Relaxed surfaces of Nd2Ru5B4 (Fmmm)

Miller indices refer to the conventional cell with roughly a = 5.5 Å, b = 9.8 Å, c = 11.5 Å. A slab's termination, or an adsorbate's site, needn't be the most stable one. Unless it was free, the lattice is the bulk crystal's, which may come from another functional.

A (133) slab (40 B, 20 Nd and 50 Ru atoms), relaxed in r2SCAN:
110
Lattice="9.6139 0 0 4.7118 14.2644 0 0 0 26.8224" pbc="T T F"
Ru 6.856 13.315 7.979
Ru 7.149 2.847 8.231
Ru 4.84 10.052 8.238
B 5.384 12.019 8.573
B 7.521 4.75 8.656
Nd 4.791 5.292 8.733
Nd 12.042 12.537 8.7
B 10.911 5.328 8.839
B 8.502 12.406 8.767
Ru 4.74 14.231 9.021
Ru 4.608 0.09 9.084
B 8.809 1.945 9.089
Nd 2.173 2.269 9.076
Ru 7.32 6.739 9.121
Ru 11.888 7.106 9.057
B 6.444 8.972 9.108
Nd 9.431 9.354 9.093
B 5.617 2.064 9.269
B 3.328 9.241 9.263
Ru 9.389 4.059 9.382
Ru 7.106 10.991 9.397
Ru 4.809 7.881 9.971
Ru 7.151 0.826 10.052
Ru 2.292 4.742 10.548
Ru 9.547 11.888 10.485
B 3.175 6.701 10.847
B 10.335 13.836 10.843
B 6.401 6.665 10.939
B 13.535 13.858 10.913
Ru 11.89 8.787 11.045
Nd 6.98 13.678 10.981
Ru 4.578 1.617 11.114
Ru 9.544 1.674 11.149
Nd 9.492 6.603 11.084
Ru 7.081 8.788 11.194
Nd 4.618 10.896 11.194
Nd 7.095 3.769 11.316
B 7.947 10.767 11.327
B 3.952 3.649 11.407
B 10.263 3.674 11.353
B 11.187 10.805 11.369
Ru 4.716 5.584 11.701
Ru 11.907 12.741 11.692
Ru 9.56 9.562 12.187
Ru 2.298 2.471 12.28
Ru 7.077 6.459 12.911
Ru 4.667 13.568 12.871
B 7.999 8.39 13.139
B 11.158 8.424 13.148
B 0.719 1.25 13.155
B 3.945 1.286 13.182
Nd 4.609 8.275 13.196
Nd 7.181 1.184 13.29
Ru 7.009 10.367 13.339
Ru 4.727 3.28 13.436
Ru 11.923 10.416 13.387
Ru 9.641 3.33 13.484
Nd 9.469 12.512 13.532
Nd 2.427 5.421 13.626
B 12.705 12.41 13.641
B 5.492 5.272 13.675
B 8.651 5.307 13.684
B 6.317 12.446 13.668
Ru 9.572 7.237 13.911
Ru 2.369 0.128 13.951
Ru 4.738 11.225 14.543
Ru 7.09 4.134 14.636
Ru 4.743 0.956 15.13
Ru 11.934 8.113 15.122
B 12.697 10.047 15.415
B 5.463 2.891 15.453
B 8.703 2.929 15.495
Nd 9.555 9.927 15.507
B 6.387 10.022 15.469
Nd 2.418 2.801 15.628
Ru 9.569 4.908 15.628
Nd 7.158 7.094 15.739
Ru 7.106 12.022 15.673
Ru 12.072 12.079 15.708
Nd 0.056 0.018 15.841
Ru 4.76 4.909 15.778
B 10.249 7.031 15.884
B 7.827 14.102 15.91
B 3.861 6.995 15.976
B 11.026 14.125 15.979
Ru 7.103 1.808 16.337
Ru 4.744 8.955 16.274
Ru 9.499 12.87 16.77
Ru 2.227 5.815 16.851
Ru 9.544 2.706 17.426
Ru 7.261 9.638 17.441
B 3.708 4.455 17.559
B 11.033 11.632 17.553
Nd 7.219 4.343 17.73
B 10.206 4.724 17.715
Ru 9.33 6.957 17.702
Nd 4.863 11.427 17.746
B 7.841 11.751 17.733
Ru 12.042 13.606 17.739
Ru 4.762 6.591 17.765
Ru 7.008 13.73 17.801
B 5.739 8.368 17.984
Nd 4.608 1.16 18.122
B 8.148 1.291 18.055
Nd 11.859 8.405 18.089
B 1.652 1.677 18.249
B 9.129 8.947 18.167
Ru 2.196 3.644 18.585
Ru 9.501 10.849 18.592
Ru 0.18 0.382 18.844

A (021) slab (20 B, 10 Nd and 25 Ru atoms), relaxed in r2SCAN with the first 22 atoms held:
55
Lattice="5.5322 0 0 2.7661 12.5225 0 0 0 26.425" pbc="T T F"
B 5.532 2.684 11.162
Ru 1.383 4.38 11.318
Ru 4.149 4.38 11.318
Ru 5.532 10.641 11.318
B 2.766 6.075 11.475
Nd 2.766 9.132 11.953
B 2.766 0.133 12.235
Ru 1.383 1.719 12.437
Ru 4.149 1.719 12.437
B 2.766 3.306 12.639
Nd 5.532 6.829 12.921
B 5.532 9.886 13.399
Ru 2.766 5.32 13.556
Ru 4.149 11.582 13.556
Ru 6.915 11.582 13.556
B 5.532 0.754 13.712
Nd 5.532 3.811 14.19
B 2.766 7.335 14.472
Ru 4.149 8.921 14.674
Ru 6.915 8.921 14.674
B 2.766 10.508 14.877
Nd 2.766 1.509 15.159
Ru 4.189 12.332 7.924
Ru 6.875 12.332 7.924
B 2.766 10.919 8.072
B 5.532 1.239 8.379
Nd 2.766 5.026 8.702
Ru 4.159 9.741 9.132
Ru 6.905 9.741 9.132
Ru 5.532 3.133 9.169
B 2.766 8.195 9.177
B 5.532 11.513 9.299
Nd 2.766 1.825 9.797
B 5.532 5.406 10.036
Ru 4.17 7.033 10.141
Ru 6.895 7.033 10.141
B 5.532 8.62 10.373
Nd 2.766 12.134 10.671
B 2.766 4.549 15.697
Ru 4.156 6.252 15.766
Ru 6.908 6.252 15.766
Ru 2.766 12.466 15.753
B 5.532 7.975 16.019
Nd 5.532 11.025 16.42
B 5.532 2.023 16.752
Ru 1.349 3.656 17.018
Ru 4.183 3.656 17.018
Nd 2.766 8.714 17.232
B 5.532 5.332 17.25
Ru 1.411 0.964 17.848
Ru 4.121 0.964 17.848
B 2.766 11.994 17.8
Ru 5.532 7.284 17.958
B 2.766 2.591 18.056
Nd 2.766 5.591 18.466

A (130) slab (32 B, 16 Nd and 40 Ru atoms), relaxed in r2SCAN:
88
Lattice="9.6139 0 0 0 11.5433 0 0 0 25.3098" pbc="T T F"
Ru 7.17 2.924 7.686
Ru 7.17 8.619 7.686
Ru 7.193 0 7.773
B 5.691 1.533 7.851
B 5.691 10.01 7.851
Nd 2.314 1.704 8.006
Ru 2.275 5.772 7.988
Nd 2.314 9.839 8.006
B 8.588 1.589 8.117
Ru 7.408 5.772 8.129
B 8.588 9.954 8.117
Ru 4.689 0 8.883
Ru 9.582 0 9.014
Ru 4.728 2.934 9.037
Ru 4.728 8.61 9.037
B 6.336 4.256 9.071
B 6.336 7.287 9.071
B 3.094 4.354 9.216
Ru 4.765 5.772 9.183
B 3.094 7.19 9.216
Nd 0.039 4.109 9.263
Nd 0.039 7.435 9.263
B 4.034 1.517 10.427
B 4.034 10.026 10.427
Ru 2.399 0 10.525
Nd 7.105 1.655 10.531
Nd 7.105 9.889 10.531
B 0.798 1.492 10.561
Ru 2.404 2.892 10.594
Ru 7.314 5.772 10.587
Ru 2.404 8.651 10.594
B 0.798 10.051 10.561
Ru 2.495 5.772 10.814
Ru 9.551 0 11.828
Ru 4.654 0 11.862
Nd 4.905 4.139 11.9
Nd 4.905 7.405 11.9
Ru 9.583 2.891 11.954
B 1.532 4.284 12.034
B 7.964 4.281 11.99
Ru 9.585 5.772 12.006
B 1.532 7.259 12.034
B 7.964 7.262 11.99
Ru 9.583 8.653 11.954
Ru 7.192 0 13.303
B 5.631 1.488 13.275
B 8.812 1.49 13.32
B 5.631 10.056 13.275
B 8.812 10.053 13.32
Nd 2.258 1.633 13.409
Ru 7.193 2.881 13.355
Ru 2.509 5.772 13.447
Ru 7.193 8.662 13.355
Nd 2.258 9.91 13.409
Ru 7.226 5.772 13.482
Ru 4.668 0 14.495
Ru 9.462 0 14.723
Ru 4.759 2.879 14.716
B 6.365 4.279 14.748
B 6.365 7.264 14.748
Ru 4.759 8.664 14.716
Nd 0.057 4.117 14.778
Ru 4.764 5.772 14.785
Nd 0.057 7.426 14.778
B 3.129 4.254 14.882
B 3.129 7.289 14.882
Nd 7.123 1.663 16.047
Nd 7.123 9.88 16.047
Ru 2.397 0 16.126
B 4.068 1.418 16.093
B 4.068 10.125 16.093
B 0.827 1.515 16.238
B 0.827 10.028 16.238
Ru 2.435 2.838 16.273
Ru 7.195 5.772 16.296
Ru 2.435 8.705 16.273
Ru 2.474 5.772 16.427
Ru 9.368 0 17.181
B 8.188 4.182 17.193
B 8.188 7.361 17.193
Ru 4.888 0 17.322
Nd 4.848 4.067 17.304
Nd 4.848 7.476 17.304
B 1.472 4.239 17.458
Ru 9.584 5.772 17.537
B 1.472 7.305 17.458
Ru 9.607 2.848 17.624
Ru 9.607 8.696 17.624
